Relaxed structures: amorphous SiO2/HfO2 with an oxide layer of 50% P and 50% Sr

Each slab has the added oxide between SiO2 below and HfO2 above. Learned potentials melted, quenched and relaxed it. DFT then relaxed only its middle, for up to 12 steps.

A slab (Hf24O110P4Si24Sr4), relaxed in r2SCAN:
166
Lattice="10.5 0 0 0 10.5 0 0 0 30" pbc="T T F"
O 3.533 9.895 5.346
O 1.272 0.677 5.435
O 3.287 2.171 5.402
O 3.229 7.18 5.695
O 9.991 2.781 5.789
Si 2.821 0.724 5.949
O 2.45 4.68 5.912
O 9.232 0.253 6.138
O 5.011 3.895 6.089
Si 0.002 1.269 6.196
O 7.404 2.807 6.245
Si 3.462 3.5 6.309
Si 3.416 8.642 6.376
Si 2.376 6.126 6.607
Si 8.826 3.444 6.717
O 8.62 5.064 6.815
O 0.836 6.633 6.769
Si 6.089 3.212 7.093
O 1.993 8.897 7.172
O 4.726 8.61 7.31
O 7.237 9.408 7.263
Si 8.752 9.887 7.438
O 6.768 6.92 7.509
O 3.221 0.674 7.555
O 9.786 8.64 7.61
Si 0.744 7.982 7.699
O 0.48 1.343 7.755
O 5.498 1.942 7.915
O 3.233 3.182 7.908
Si 7.53 5.58 7.931
Si 6.188 8.374 7.927
O 6.457 4.384 8.144
O 3.021 6.167 8.122
O 9.069 2.975 8.259
Si 3.953 1.817 8.457
O 8.807 0.345 8.757
Si 9.789 1.639 8.816
O 1.121 7.635 9.243
O 8.175 5.785 9.439
O 6.118 8.496 9.517
Si 2.482 6.764 9.559
O 3.905 1.635 10.032
O 3.647 7.711 10.154
O 10.199 1.802 10.359
O 8.239 3.466 10.718
O 1.967 5.709 10.669
Si 5.003 8.435 10.687
Si 7.731 4.986 10.787
O 6.127 5.161 11.062
O 4.689 9.918 11.14
Si 4.246 0.925 11.458
Si 9.157 2.358 11.484
O 8.077 1.223 11.945
O 5.671 7.624 11.911
O 5.46 1.671 12.227
O 8.343 5.501 12.231
O 2.904 0.926 12.319
Si 2.318 5.539 12.261
O 3.901 5.793 12.31
Si 5.445 6.062 12.261
O 2.096 3.992 12.718
O 9.963 2.849 12.766
Sr 0.002 8.576 12.9
Si 6.89 1.686 12.971
O 1.52 6.561 13.251
O 7.191 3.245 13.4
Si 7.561 4.844 13.55
O 6.168 5.666 13.676
Si 2.629 0.568 13.904
O 1.265 10.21 14.005
O 8.783 9.436 14.231
O 6.999 0.764 14.286
Si 2.375 3.673 14.307
O 3.902 10.365 14.543
O 2.348 2.087 14.577
Hf 9.903 3.462 14.642
O 3.445 4.726 14.829
O 8.556 4.895 14.791
O 1.084 4.368 15.126
O 3.726 7.439 15.129
O 6.447 8.994 15.148
P 7.603 9.97 15.054
Hf 2.152 6.404 15.439
O 9.683 2.157 15.938
Hf 4.515 9.066 16.025
Sr 0.131 10.4 16.148
O 0.503 7.506 16.437
O 8.12 10.473 16.382
O 5.189 2.702 16.532
Sr 5.064 5.205 16.492
O 5.277 0.247 17.044
O 7.304 6.005 16.983
O 2.791 9.554 16.963
O 2.78 6.002 17.22
P 4.791 1.607 17.481
Sr 7.82 2.245 17.496
O 3.281 1.525 17.897
O 5.035 8.014 17.864
P 0.18 7.724 17.951
O 9.176 7.84 18.26
P 7.437 5.526 18.379
O 0.72 9.104 18.395
O 6.376 4.412 18.621
O 8.778 4.8 18.649
O 3.701 4.12 18.742
O 5.551 1.855 18.833
O 0.715 6.579 18.809
Hf 2.732 9.775 18.888
O 0.278 2.67 18.982
Hf 2.709 5.947 19.177
O 8.179 0.869 19.427
Hf 2.32 2.689 19.354
O 7.046 6.619 19.45
O 3.007 7.931 19.64
O 1.606 0.7 19.832
Hf 5.181 7.959 19.797
O 1.595 4.537 20.126
O 4.494 9.973 20.102
Hf 10.052 0.989 20.245
Hf 10.106 4.407 20.214
Hf 8.545 7.964 20.211
Hf 5.214 3.921 20.284
O 6.859 9.072 20.338
Hf 6.348 0.737 20.411
O 4.424 5.986 20.492
O 3.707 2.629 20.824
O 9.488 9.595 20.832
O 6.538 2.623 20.947
O 9.316 2.72 20.93
O 9.244 6.157 20.857
O 5.279 0.868 22.439
O 5.28 4.366 22.439
O 5.281 7.867 22.435
O 0.03 0.859 22.453
O 0.032 4.36 22.455
O 0.032 7.862 22.456
O 2.752 0.863 22.634
O 8.004 0.872 22.645
O 2.754 4.366 22.637
O 8.006 4.368 22.644
O 2.751 7.865 22.633
O 8.008 7.87 22.644
Hf 3.871 2.615 22.92
Hf 9.122 2.618 22.939
Hf 3.87 6.117 22.919
Hf 9.123 6.118 22.94
Hf 3.87 9.615 22.917
Hf 9.122 9.621 22.938
Hf 1.29 0.861 24.033
Hf 6.531 0.871 24.027
Hf 1.291 4.362 24.034
Hf 6.532 4.369 24.027
Hf 1.29 7.863 24.034
Hf 6.532 7.87 24.024
O -0.001 2.612 24.408
O 5.241 2.622 24.395
O 5.239 6.122 24.394
O 10.495 6.111 24.413
O 5.24 9.62 24.391
O 10.495 9.619 24.412
O 2.442 2.612 24.452
O 7.682 2.622 24.462
O 2.438 6.117 24.452
O 7.68 6.12 24.457
O 2.439 9.61 24.452
O 7.679 9.621 24.458

A slab (Hf24O110P4Si24Sr4), relaxed in r2SCAN:
166
Lattice="10.5 0 0 0 10.5 0 0 0 29" pbc="T T F"
O 6.418 1.572 5.016
O 6.151 4.342 5.041
O 4.098 6.416 5.017
O 1.29 6.825 5.061
O 8.534 3.008 5.189
O 9.166 7.465 5.161
O 7.341 9.453 5.322
O 0.769 2.7 5.587
Si 6.956 3.012 5.585
Si 5.498 5.743 5.649
O 6.619 6.899 5.593
O 4.811 10.078 5.581
O 10.021 4.987 5.65
Si 6.309 0.128 5.775
Si 10.364 6.546 5.791
Si 2.75 7.057 5.756
Si 7.791 7.989 5.875
O 2.642 0.963 6.045
Si 9.867 3.431 5.996
O 2.774 8.665 5.987
Si 3.431 10.082 6.409
Si 2.055 2.389 6.544
O 3.116 3.634 6.564
O 10.386 9.86 7.016
O 2.64 6.227 7.149
O 6.863 2.955 7.218
O 5.06 5.32 7.155
O 6.517 0.387 7.36
O 10.346 6.828 7.402
Si 3.524 4.917 7.508
O 8.091 8.083 7.483
O 9.66 3.035 7.571
O 3.594 10.123 8.016
O 1.585 2.335 8.102
Si 6.589 1.735 8.245
Si 9.029 7.041 8.322
Si 0.243 10.237 8.438
O 8.13 5.674 8.496
Si 0.098 2.499 8.753
O 5.172 2.063 8.958
O 3.344 4.481 9.034
O 10.168 1.008 9.236
O 1.424 9.682 9.343
O 7.587 1.399 9.476
Si 3.019 9.925 9.512
O 9.698 7.651 9.676
O 5.769 5.017 9.821
Si 7.275 5.557 9.944
O 0.021 3.461 10.033
O 3.347 0.811 10.309
Si 4.305 4.58 10.306
Si 4.64 1.729 10.445
O 3.525 8.688 10.415
O 8.068 4.376 10.735
O 7.235 6.957 10.779
Si 7.349 0.672 10.906
O 7.49 9.577 10.923
O 4.327 3.169 11.149
Si 9.631 4.25 11.119
Si 10.3 7.291 11.167
O 3.555 5.622 11.273
O 5.834 1.097 11.372
O 10.265 5.684 11.36
O 1.312 7.688 11.44
Si 7.633 8.191 11.809
Si 2.695 8.468 11.85
O 8.479 1.316 11.884
O 9.223 7.992 12.161
O 9.643 3.432 12.527
O 2.419 9.81 12.573
P 3.986 5.945 12.761
O 3.64 7.465 12.798
O 5.441 5.614 12.949
P 8.919 2.181 13.113
O 6.814 8.336 13.184
O 3.147 5.144 13.729
Sr 5.262 3.2 13.82
O 9.936 1.437 13.923
O 7.696 2.54 13.928
Sr 1.655 0.389 14.42
O 3.688 1.724 14.924
Hf 6.594 8.358 15.203
O 3.284 8.433 15.506
O 10.129 9.619 15.612
O 8.436 7.793 15.671
Sr 8.572 1.091 15.957
Sr 3.388 5.911 16.014
O 6.491 10.133 16.007
O 0.338 7.174 16.165
P 9.796 8.285 16.221
O 4.825 3.542 16.321
O 5.652 7.039 16.264
Si 3.651 2.354 16.391
O 2.367 0.001 16.689
O 2.154 2.846 16.828
P 2.988 9.156 16.781
O 6.981 1.806 17.748
O 4.309 1.592 17.787
O 9.836 2.051 17.814
O 2.151 8.248 17.771
O 9.643 8.438 17.806
O 4.267 9.189 17.753
O 1.913 5.292 17.947
O 7.124 5.121 17.957
O 9.934 5.162 18.048
Hf 5.981 0.019 18.089
Hf 0.7 3.503 18.172
Hf 5.913 3.518 18.248
O 4.585 5.311 18.176
O 6.909 8.683 18.156
Hf 6.053 6.834 18.317
Hf 0.651 6.854 18.342
O 7.421 0.085 19.547
Hf 8.718 1.694 19.496
Hf 8.553 5.115 19.541
Hf 3.279 1.524 19.625
O 2.181 3.281 19.567
Hf 3.22 5.159 19.575
Hf 3.232 8.718 19.628
Hf 8.522 8.802 19.565
O 7.47 3.382 19.721
O 2.202 10.426 19.683
O 7.521 6.884 19.761
O 4.729 3.398 19.93
O 2.152 6.942 19.857
O 4.749 7.165 19.916
O 4.783 10.494 19.929
O 10.045 3.45 20
O 9.997 7.026 19.985
O 9.827 10.436 20.016
O 3.602 1.716 21.643
O 8.852 1.716 21.645
O 3.602 5.218 21.643
O 8.852 5.217 21.645
O 3.603 8.716 21.642
O 8.852 8.714 21.644
O 0.879 1.713 21.845
O 6.131 1.715 21.841
O 0.88 5.213 21.843
O 6.131 5.214 21.84
O 0.88 8.713 21.842
O 6.13 8.715 21.839
Hf 5.019 3.466 22.126
Hf 10.268 3.462 22.131
Hf 5.018 6.965 22.125
Hf 10.267 6.962 22.13
Hf 5.019 10.466 22.127
Hf 10.269 10.461 22.13
Hf 2.355 1.712 23.23
Hf 7.604 1.714 23.23
Hf 2.355 5.212 23.23
Hf 7.605 5.214 23.23
Hf 2.356 8.711 23.229
Hf 7.603 8.714 23.229
O 3.651 3.464 23.598
O 8.9 3.466 23.604
O 3.652 6.965 23.601
O 8.901 6.965 23.605
O 3.652 10.464 23.599
O 8.901 10.463 23.602
O 1.21 3.463 23.658
O 6.459 3.466 23.654
O 1.212 6.962 23.655
O 6.46 6.965 23.652
O 1.21 10.461 23.655
O 6.459 10.465 23.652

A slab (Hf24O110P4Si24Sr4), relaxed in r2SCAN:
166
Lattice="10.5 0 0 0 10.5 0 0 0 30" pbc="T T F"
O 2.559 4.74 5.399
O 4.433 6.752 5.412
O 5.259 4.156 5.468
O 10.474 4.151 5.736
Si 4.066 5.213 5.846
O 2.59 8.597 5.845
O 5.133 9.379 5.908
O 5.955 1.586 5.953
O 7.864 3.404 6.146
O 10.284 9.016 6.123
Si 6.244 3.152 6.333
Si 4.122 8.143 6.252
Si 1.242 4.993 6.35
O 0.971 6.608 6.382
O 7.634 10.082 6.41
Si 6.064 0.06 6.567
Si 1.165 8.214 6.553
Si 9.262 3.897 6.811
Si 8.955 9.348 7.049
O 3.843 5.244 7.445
O 9.126 5.378 7.452
O 8.441 7.936 7.623
O 4.256 7.725 7.85
O 5.896 3.523 7.879
O 1.379 4.453 7.902
O 9.848 2.943 8.025
O 5.434 0.229 8.067
O 1.408 8.662 8.086
O 6.817 6.023 8.226
Si 8.358 6.497 8.303
O 9.446 10.3 8.263
Si 3.867 6.323 8.639
Si 6.134 4.733 8.94
Si 0.545 3.571 8.999
O 2.544 6.627 9.457
Si 1.673 7.984 9.523
O 1.447 2.326 9.606
O 4.854 5.499 9.639
Si 9.081 0.061 9.819
O 8.665 6.364 9.882
Sr 5.531 0.98 10.143
O 0.112 4.657 10.096
O 6.914 4.054 10.169
O 0.311 7.458 10.16
O 7.946 9.509 10.355
O 0.049 0.15 10.502
O 8.383 1.422 10.525
O 2.392 9.049 10.494
Si 10.075 6.091 10.642
Si 0.983 1.441 10.895
O 0.007 2.526 11.599
O 2.097 0.71 11.844
Si 6.586 3.87 11.767
Si 8.975 2.101 11.92
O 5.451 2.759 11.899
Si 7.377 9.191 11.866
O 5.727 9.28 11.865
Si 2.064 9.504 12.021
O 10.124 6.043 12.239
O 8.079 3.368 12.302
O 8.167 7.951 12.437
O 6.401 5.314 12.5
O 0.804 8.823 12.694
O 3.367 9.182 12.903
O 7.578 10.453 12.87
O 3.919 5.548 13.172
Si 4.907 9.058 13.332
O 9.379 1.443 13.38
O 1.978 3.691 13.45
Hf 9.796 7.649 13.516
Si 5.417 5.981 13.587
O 5.439 7.59 13.736
Sr 4.019 2.078 13.848
Sr 10.108 4.078 14.02
Si 8.606 0.208 14.104
Si 2.721 4.924 14.091
O 9.381 9.401 14.548
O 5.042 10.137 14.537
O 6.343 2.501 14.657
O 1.83 6.133 14.676
O 8.898 6.314 14.694
O 5.803 5.383 15.076
O 3.662 4.124 15.289
O 7.936 0.718 15.484
P 7.206 2.115 15.816
O 0.479 1.475 16.148
O 8.35 3.092 16.119
P 4.734 4.92 16.153
O 3.064 1.327 16.268
O 10.484 4.724 16.29
O 0.185 7.7 16.349
O 3.974 6.169 16.545
Hf 2.147 7.12 16.479
O 2.981 8.906 16.47
Hf 9.306 6.316 16.605
Hf 4.453 10.133 16.585
P 1.73 1.576 17.039
O 6.381 1.658 17.028
O 5.747 8.652 17.029
O 5.347 4.069 17.194
Sr 9.872 9.86 17.234
Hf 9.954 3.292 17.639
O 7.929 7.672 17.653
O 1.56 2.922 17.755
O 1.635 0.453 18.119
O 9.043 1.442 18.224
O 8.865 5.082 18.152
P 6.469 7.865 18.154
O 1.777 6.436 18.256
O 5.758 6.543 18.448
O 4.753 0.402 18.454
Hf 5.774 2.309 18.929
O 6.391 8.729 19.426
O 0.636 8.81 19.524
O 7.322 3.368 19.666
O 4.533 3.567 19.669
O 9.869 3.386 19.765
Hf 1.648 7.169 20.02
Hf 8.701 1.743 20.091
Hf 8.747 5.064 20.142
Hf 5.125 5.357 20.095
O 3.178 8.828 20.07
Hf 1.665 10.403 20.124
Hf 4.859 9.899 20.222
O 6.674 0.999 20.403
O 3.458 6.243 20.632
O 10.374 6.234 20.594
O 3.441 0.839 20.674
O 10.45 0.883 20.661
O 6.989 5.97 20.677
O 1.659 4.871 22.285
O 5.16 4.871 22.285
O 8.661 4.87 22.284
O 1.66 10.119 22.286
O 5.159 10.12 22.286
O 8.662 10.12 22.287
O 1.66 2.145 22.478
O 5.16 2.146 22.481
O 8.658 2.146 22.478
O 1.659 7.397 22.477
O 5.16 7.397 22.48
O 8.659 7.396 22.478
Hf 3.409 1.03 22.769
Hf 6.909 1.031 22.77
Hf 10.408 1.031 22.768
Hf 3.409 6.282 22.767
Hf 6.909 6.282 22.767
Hf 10.409 6.281 22.767
Hf 1.66 3.617 23.868
Hf 5.16 3.617 23.868
Hf 8.659 3.618 23.868
Hf 1.66 8.867 23.869
Hf 5.16 8.867 23.87
Hf 8.661 8.867 23.87
O 3.408 4.911 24.241
O 6.911 4.91 24.241
O 10.408 4.911 24.241
O 3.409 10.161 24.244
O 6.909 10.16 24.243
O 10.41 10.161 24.244
O 3.41 2.47 24.294
O 6.909 2.469 24.296
O 10.409 2.47 24.291
O 3.409 7.719 24.293
O 6.91 7.719 24.295
O 10.41 7.719 24.293

A slab (Hf24O110P4Si24Sr4), relaxed in r2SCAN:
166
Lattice="10.5 0 0 0 10.5 0 0 0 30" pbc="T T F"
O 8.712 0.802 5.456
O 3.571 0.845 5.623
O 0.924 1.578 5.57
O 3.072 6.178 5.612
O 9.361 3.34 5.698
O 2.744 3.464 5.712
O 8.337 8.736 5.897
O 6.132 10.405 5.854
Si 9.87 1.815 6.035
O 0.664 5.128 6.019
Si 2.43 1.911 6.14
O 8.807 6.131 6.107
O 4.128 8.732 6.082
Si 7.721 10.218 6.199
Si 2.249 4.91 6.26
Si 9.651 4.77 6.441
Si 4.583 10.281 6.381
Si 3.612 7.319 6.668
Si 8.448 7.494 6.937
O 4.711 6.505 7.546
O 9.931 1.533 7.639
O 7.008 7.413 7.631
O 2.352 7.602 7.677
O 2.51 1.845 7.767
O 7.852 10.403 7.812
O 2.392 4.998 7.885
O 4.439 0.126 7.984
O 9.295 4.494 8.014
O 9.434 7.773 8.215
O 7.606 2.42 8.308
O 6.715 4.896 8.396
Si 6.062 6.389 8.406
Si 8.604 1.15 8.493
Si 2.115 6.365 8.716
Si 3.667 1.329 8.785
Si 7.96 3.932 8.766
O 4.771 2.489 9.161
O 0.748 6.642 9.491
Si 10.194 7.861 9.629
O 3.203 6.314 9.914
O 0.143 9.406 9.855
O 8.986 0.941 10.018
O 5.938 6.743 9.981
O 2.94 0.781 10.116
O 2.867 3.697 10.433
O 8.256 4.04 10.357
Si 4.394 3.119 10.63
Si 10.09 0.113 10.839
O 0.258 3.822 11.024
O 5.404 4.314 11.088
O 9.554 7.532 11.105
Si 5.693 5.889 11.325
O 0.827 0.929 11.366
Si 2.943 6.554 11.477
Si 9.24 3.731 11.637
Si 1.742 3.899 11.6
O 2.421 8.062 11.614
Si 2.477 1.206 11.662
O 4.259 1.991 11.797
O 4.433 6.536 12.144
O 9.198 9.923 12.073
O 2.049 5.402 12.195
O 6.867 6.226 12.365
O 8.873 2.455 12.463
Si 9.682 8.419 12.48
O 2.065 2.635 12.589
O 9.207 5.053 12.644
O 2.688 10.486 12.771
Si 2.221 8.922 12.962
O 0.601 8.746 13.221
Si 8.191 6.076 13.278
O 8.758 7.586 13.52
Sr 8.113 1.195 14.246
Sr 4.34 2.526 14.22
O 2.961 8.406 14.264
Sr 5.197 7.622 14.416
O 5.175 5.108 14.636
O 6.053 10.272 14.568
O 7.639 5.632 14.755
O 6.775 3.219 14.919
P 6.482 4.66 15.263
O 3.926 0.41 15.725
Sr 1.702 10.052 15.74
O 2.759 3.169 15.821
O 9.354 10.243 15.803
P 5.357 10.418 15.93
O 5.389 8.971 16.584
O 0.851 1.758 16.731
O 6.087 0.971 16.79
P 1.641 3.104 16.778
O 0.777 4.366 16.835
O 6.472 4.975 16.769
O 0.173 8.504 16.952
P 9.316 9.295 16.973
O 8.132 8.42 17.22
O 2.071 3.011 18.343
O 9.622 10.197 18.354
O 2.068 6.583 18.545
O 7.197 3 18.585
O 4.669 3.093 18.566
O 5.035 6.593 18.618
Hf 5.862 8.563 18.642
O 1.755 10.024 18.593
Hf 5.932 4.663 18.682
O 10.005 6.509 18.682
O 4.543 10.158 18.685
O 10.051 3.07 18.829
O 7.039 10.174 18.796
Hf 0.685 1.302 18.884
Hf 5.983 1.375 18.881
Hf 0.729 4.881 18.875
Hf 0.843 8.155 18.923
O 7.49 5.039 19.947
O 7.443 8.117 20.005
Hf 3.388 3.08 20.127
Hf 8.55 3.12 20.105
Hf 3.506 6.575 20.066
Hf 8.708 6.611 20.193
Hf 3.251 10.086 20.151
Hf 8.485 10.09 20.154
O 2.161 1.403 20.287
O 2.235 4.778 20.259
O 2.272 8.273 20.394
O 9.98 1.136 20.53
O 7.467 1.381 20.451
O 4.764 4.798 20.538
O 4.761 8.363 20.511
O 10.008 8.404 20.531
O 4.715 1.381 20.586
O 9.982 4.844 20.625
O 3.6 3.071 22.233
O 8.854 3.09 22.232
O 3.605 6.561 22.238
O 8.857 6.589 22.231
O 3.599 10.084 22.241
O 8.851 10.078 22.24
O 0.876 3.083 22.434
O 6.128 3.08 22.42
O 0.884 6.583 22.431
O 6.13 6.577 22.422
O 0.878 10.08 22.446
O 6.123 10.082 22.436
Hf 5.008 1.332 22.722
Hf 10.265 1.333 22.724
Hf 5.009 4.827 22.716
Hf 10.264 4.835 22.718
Hf 5.016 8.326 22.72
Hf 10.264 8.33 22.729
Hf 2.348 3.079 23.821
Hf 7.593 3.085 23.812
Hf 2.348 6.574 23.823
Hf 7.598 6.58 23.812
Hf 2.349 10.078 23.83
Hf 7.596 10.082 23.82
O 3.639 1.331 24.198
O 6.446 1.338 24.245
O 8.884 1.339 24.186
O 3.638 4.818 24.192
O 6.443 4.831 24.242
O 8.885 4.839 24.183
O 3.64 8.322 24.186
O 6.449 8.328 24.244
O 8.888 8.331 24.196
O 1.197 1.333 24.255
O 1.195 4.833 24.25
O 1.2 8.325 24.26

A slab (Hf24O110P4Si24Sr4), relaxed in r2SCAN:
166
Lattice="10.5 0 0 0 10.5 0 0 0 30" pbc="T T F"
O 4.519 5.859 5.361
O 6.736 7.377 5.5
O 4.384 8.617 5.462
O 4.951 3.143 5.695
O 8.844 5.83 5.838
O 5.227 0.574 5.897
Si 5.155 7.275 5.884
O 8.979 3.137 6.037
O 2.621 10.382 6.15
O 0.638 4.596 6.294
Si 4.517 4.554 6.352
Si 8.043 7.101 6.435
Si 4.161 9.939 6.369
O 8.569 0.456 6.543
O 9.036 8.365 6.497
O 1.422 2.11 6.605
Si 9.541 4.578 6.554
Si 5.426 1.963 6.712
O 3.075 4.313 7.045
Si 8.461 1.982 7.059
Si 1.598 0.597 7.185
Si 1.624 3.633 7.159
O 6.899 2.22 7.278
Si 9.264 9.726 7.333
O 0.322 10.137 7.378
O 5.689 4.797 7.459
O 5.017 7.252 7.51
O 7.51 6.721 7.932
O 4.37 9.854 8.008
O 4.508 1.939 8.066
O 9.303 4.631 8.187
Si 6.006 6.187 8.231
O 9.339 2.092 8.44
O 2.257 0.732 8.664
O 1.1 3.578 8.712
Si 3.866 0.668 8.85
O 8.564 9.489 8.8
Si 10.008 3.449 9.072
O 5.761 6.045 9.812
O 10.175 7.727 10.004
Si 9.156 8.967 10.212
O 4.131 0.676 10.415
O 9.747 3.463 10.635
O 0.982 5.52 10.948
O 7.883 8.589 11.146
O 9.944 10.042 11.12
Si 0.338 6.896 11.274
O 1.592 0.877 11.395
Si 5.509 6.096 11.398
O 4.129 6.915 11.661
Si 3.203 0.559 11.756
O 1.528 7.854 11.915
O 5.476 4.524 11.964
Si 0.196 0.512 12.118
Sr 2.124 3.838 12.094
Si 9.412 3.294 12.2
O 6.763 6.625 12.239
O 3.457 9.508 12.231
O 9.527 6.902 12.338
O 7.864 3.844 12.359
Si 8.054 7.579 12.397
Si 3.058 7.951 12.392
O 9.633 1.684 12.473
O 3.471 1.76 12.73
P 6.444 3.816 13.016
O 6.051 2.429 13.304
O 10.352 3.984 13.265
O 0.662 10.381 13.612
O 7.834 8.262 13.863
O 3.392 4.676 13.988
O 3.156 7.482 13.964
O 6.465 4.664 14.311
P 1.516 0.45 14.806
Sr 4.188 2.303 14.837
Si 3.363 6.046 14.758
O 2.914 10.422 14.875
O 1.355 1.931 14.955
Sr 9.726 3.196 15.443
Si 8.171 7.912 15.394
O 8.183 6.32 15.695
O 4.658 6.412 15.71
O 9.615 8.674 15.679
O 9.098 0.749 15.814
O 2.061 6.12 15.797
O 6.038 0.717 15.981
O 0.873 10.214 16.115
Hf 6.414 5.524 16.185
P 9.805 10.077 16.352
O 7.199 8.503 16.539
Sr 3.41 8.674 16.528
O 6.797 3.841 17.063
Si 1.947 5.165 17.111
O 0.735 4.094 17.206
O 3.319 4.273 17.2
P 5.415 0.638 17.307
O 3.966 1.22 17.276
O 9.636 9.808 17.868
O 5.358 9.747 18.034
O 6.101 6.538 18.217
O 1.648 6.372 18.268
O 6.004 1.519 18.489
Hf 7.217 8.223 18.524
Hf 3.661 2.848 18.644
O 9.014 4.414 18.62
O 9.018 7.328 18.641
O 2.056 9.248 18.571
O 1.826 1.688 18.707
O 9.056 1.946 18.678
Hf 7.336 3.24 18.93
Hf 0.358 8.362 18.904
Hf 0.284 3.179 19.089
O 5.224 3.975 19.331
O 2.322 3.973 19.607
O 7.372 9.816 19.83
Hf 2.138 0.238 20.072
Hf 5.626 5.775 20.109
Hf 8.989 5.786 20.092
Hf 5.499 0.31 20.249
Hf 9.019 0.602 20.155
Hf 1.965 5.775 20.223
O 0.178 9.806 20.264
O 7.344 4.628 20.44
O 3.895 9.749 20.428
O 3.899 1.757 20.462
O 0.162 4.664 20.469
O 3.802 6.621 20.52
O 7.186 7.167 20.528
O 0.372 7.161 20.558
O 0.184 1.848 20.691
O 7.295 1.81 20.655
O 2.043 0.664 22.281
O 5.536 0.662 22.283
O 9.03 0.662 22.283
O 2.04 5.92 22.257
O 5.533 5.915 22.261
O 9.032 5.917 22.258
O 2.04 3.191 22.466
O 5.535 3.188 22.477
O 9.036 3.188 22.472
O 2.042 8.447 22.455
O 5.545 8.445 22.458
O 9.04 8.445 22.456
Hf 0.291 7.33 22.735
Hf 3.792 7.328 22.736
Hf 7.29 7.327 22.739
Hf 0.288 2.076 22.764
Hf 3.787 2.073 22.769
Hf 7.285 2.074 22.77
Hf 2.039 4.669 23.846
Hf 9.037 4.668 23.848
Hf 5.536 4.669 23.853
Hf 2.043 9.906 23.859
Hf 5.543 9.906 23.862
Hf 9.04 9.906 23.861
O 0.29 0.702 24.234
O 3.789 0.7 24.243
O 7.285 0.702 24.244
O 0.287 5.96 24.207
O 3.785 5.96 24.214
O 7.285 5.961 24.215
O 0.29 3.521 24.282
O 3.784 3.518 24.289
O 7.288 3.521 24.287
O 0.292 8.758 24.273
O 3.793 8.757 24.273
O 7.294 8.757 24.278
